Trigonal LaScAg2Cd2Sb4 from first principles

This crystal was modelled from LaAgCdP2 (P3m1; itself a constructed crystal) by making a 2 + 2 superlattice of La and Sc (0001) planes, then replacing P by Sb.

How was it computed?
Structure relaxed by HSE06 in the program VASP. Relaxed separately: r2SCAN (VASP).

Computing times, on virtual CPUs of a shared Intel Xeon server
Method | k-points | One run
HSE06 (VASP) | 4×4×1 | 29 min on 16 CPUs
r2SCAN (VASP) | 6×6×1 | 7 min on 4 CPUs
SCAN (VASP) | 6×6×1 | 55 min on 2 CPUs
PBE0 (VASP) | 3×3×1 | 11 min on 12 CPUs
One run is the wall time to compute the 20-atom cell from scratch, at fixed geometry with those k-points, plus any analysis of its bands, orbitals and charges, which differs between methods. Semilocal runs correct the energies, forces and stresses of HSE06 (VASP) for a coarse k-mesh, and a single run's time leaves them out.

Spin-orbit coupling is left out of the properties listed below, though the crystal holds Sb. The HSE06 k-mesh is coarse, which can put its gap about 0.05 eV off.

Where are the atoms?
The crystal is trigonal (P3m1). Its primitive cell in POSCAR format:
LaScAg2Cd2Sb4
1.0
4.5839 0 0
-2.2919 3.9698 0
0 0 29.6014
Sb Ag Cd Sc La
8 4 4 2 2
Direct
0.3333 0.6667 0.1994
0.3333 0.6667 0.4409
0.3333 0.6667 0.6794
0.3333 0.6667 0.9379
0.6667 0.3333 0.063
0.6667 0.3333 0.3016
0.6667 0.3333 0.5432
0.6667 0.3333 0.8046
0.3333 0.6667 0.0966
0.3333 0.6667 0.3413
0.3333 0.6667 0.5801
0.3333 0.6667 0.8351
0.6667 0.3333 0.1591
0.6667 0.3333 0.3989
0.6667 0.3333 0.6413
0.6667 0.3333 0.9016
0 0 0.2547
0 0 0.4959
0 0 0.745
0 0 0.0038

What is known of its stability?
At 0 K, the machine-learned potential PET-OMAD-S finds a vibration that is very soft or unstable.

What does the calculation predict?
Band gap (eV): HSE06 gives 0.40, r2SCAN gives 0.22
Formation energy (eV/atom): HSE06 gives −0.549, r2SCAN gives −0.526
Volume per atom (Å³): HSE06 gives 26.93, r2SCAN gives 26.99

In HSE06 the valence edge is mainly Sb p. PBE0 typically makes a semiconductor's gap 0.5 eV too wide. The hybrid PBE0 in the program VASP disagrees on the band gap, giving 1.15 eV. mTASK in the program VASP has no result, as it failed a test of convergence.